Relaxed point defects in HfY4N5 (R-3m)

Each is one defect in a periodic cell, named by the atoms that it adds and removes. Nearby atoms may have rearranged, and its site needn't be the most stable one. Unless it was free, the lattice is the bulk crystal's, which may come from another functional.

O in place of one N atom (Hf14N69OY56), relaxed in r2SCAN:
140
Lattice="8.4979 2.9437 0 1.6996 8.8312 0 1.6996 0.9812 27.8501" pbc="T T T"
N 0.001 0 0.001
N 1.7 2.944 0.001
N 5.1 2.944 0.001
N 3.4 5.888 0.001
N 6.799 5.888 0.001
N 5.1 8.831 0.001
N 8.498 8.831 0.001
Hf 3.4 1.963 1.271
Hf 1.701 4.907 1.27
Hf 5.1 4.907 1.271
Hf 8.499 4.906 1.27
Hf 3.4 7.85 1.271
Hf 6.799 7.85 1.271
Hf 8.499 10.794 1.27
N 1.701 0.982 2.465
N 3.4 3.926 2.465
N 6.799 3.925 2.466
N 1.7 6.869 2.465
N 5.1 6.869 2.465
N 8.499 6.869 2.465
N 6.799 9.813 2.465
Y 1.701 2.945 4.002
Y 5.1 2.945 4.002
Y 3.4 5.889 4.002
Y 6.8 5.888 4.002
Y 5.1 8.832 4.002
Y 8.499 8.832 4.002
Y 10.199 11.776 4.002
N 8.5 4.907 5.35
N 8.5 10.795 5.35
N 3.401 1.964 5.35
N 1.701 4.907 5.35
N 5.1 4.908 5.351
N 3.402 7.851 5.351
N 6.8 7.85 5.351
Y 1.7 0.982 6.827
Y 3.401 3.926 6.827
Y 6.8 3.926 6.828
Y 1.701 6.87 6.828
Y 5.1 6.87 6.825
Y 8.5 6.871 6.827
Y 6.8 9.814 6.828
N 1.702 2.945 8.224
N 5.099 2.944 8.218
N 3.401 5.888 8.221
N 6.801 5.889 8.221
N 5.101 8.833 8.221
N 8.502 8.832 8.218
N 10.2 11.778 8.218
Y 3.4 1.963 9.657
Y 1.704 4.907 9.657
Y 5.101 4.91 9.659
Y 8.5 4.91 9.657
Y 3.404 7.85 9.658
Y 6.798 7.85 9.658
Y 8.5 10.795 9.661
N 1.688 0.979 11.087
N 3.413 3.916 11.087
N 6.802 3.918 11.091
N 5.101 6.87 11.075
N 8.504 6.885 11.087
N 6.808 9.82 11.09
N 10.192 9.817 11.09
Y 1.702 2.945 12.504
Y 5.077 2.959 12.479
Y 3.399 5.895 12.504
Y 6.797 5.884 12.504
Y 5.108 8.832 12.504
Y 8.501 8.805 12.479
Y 10.224 11.791 12.48
N 3.421 1.968 13.925
N 5.115 4.893 13.926
N 8.494 4.889 13.925
N 3.382 7.848 13.926
N 6.807 7.87 13.926
N 10.187 7.867 13.925
O 8.501 10.796 13.926
Y 1.696 0.984 15.347
Y 3.404 3.921 15.347
Y 5.101 6.87 15.347
Y 8.504 6.876 15.347
Y 6.801 3.955 15.372
Y 6.777 9.8 15.372
Y 10.225 9.801 15.371
N 1.702 2.945 16.777
N 5.109 2.942 16.761
N 3.391 5.9 16.765
N 6.797 5.874 16.765
N 5.116 8.837 16.764
N 8.499 8.841 16.761
N 10.193 11.771 16.76
Y 3.399 1.965 18.193
Y 5.099 4.908 18.194
Y 8.503 4.909 18.193
Y 6.801 7.849 18.194
Y 10.199 7.848 18.193
Y 3.403 7.853 18.194
Y 8.5 10.795 18.19
N 1.702 0.981 19.63
N 3.401 3.927 19.63
N 6.798 3.927 19.633
N 5.1 6.87 19.628
N 8.499 6.87 19.63
N 6.8 9.812 19.633
N 10.201 9.815 19.633
Y 5.101 2.944 21.024
Y 3.4 5.889 21.025
Y 6.8 5.888 21.024
Y 10.199 5.888 21.026
Y 5.101 8.832 21.025
Y 8.5 8.832 21.024
Y 10.199 11.776 21.023
N 3.4 1.963 22.501
N 5.1 4.907 22.501
N 8.499 4.907 22.501
N 3.4 7.851 22.501
N 6.799 7.851 22.502
N 10.199 7.85 22.501
N 8.499 10.794 22.501
Y 1.701 0.981 23.85
Y 3.401 3.925 23.849
Y 6.8 3.925 23.85
Y 5.1 6.869 23.85
Y 8.499 6.869 23.85
Y 6.8 9.813 23.85
Y 10.199 9.813 23.849
N 5.1 2.944 25.386
N 3.4 5.888 25.387
N 6.799 5.888 25.386
N 10.198 5.888 25.387
N 5.099 8.831 25.386
N 8.499 8.831 25.386
N 10.199 11.775 25.387
Hf 3.4 1.963 26.581
Hf 5.099 4.906 26.581
Hf 8.499 4.906 26.581
Hf 10.198 7.85 26.58
Hf 3.4 7.85 26.581
Hf 6.799 7.85 26.581
Hf 8.498 10.794 26.581
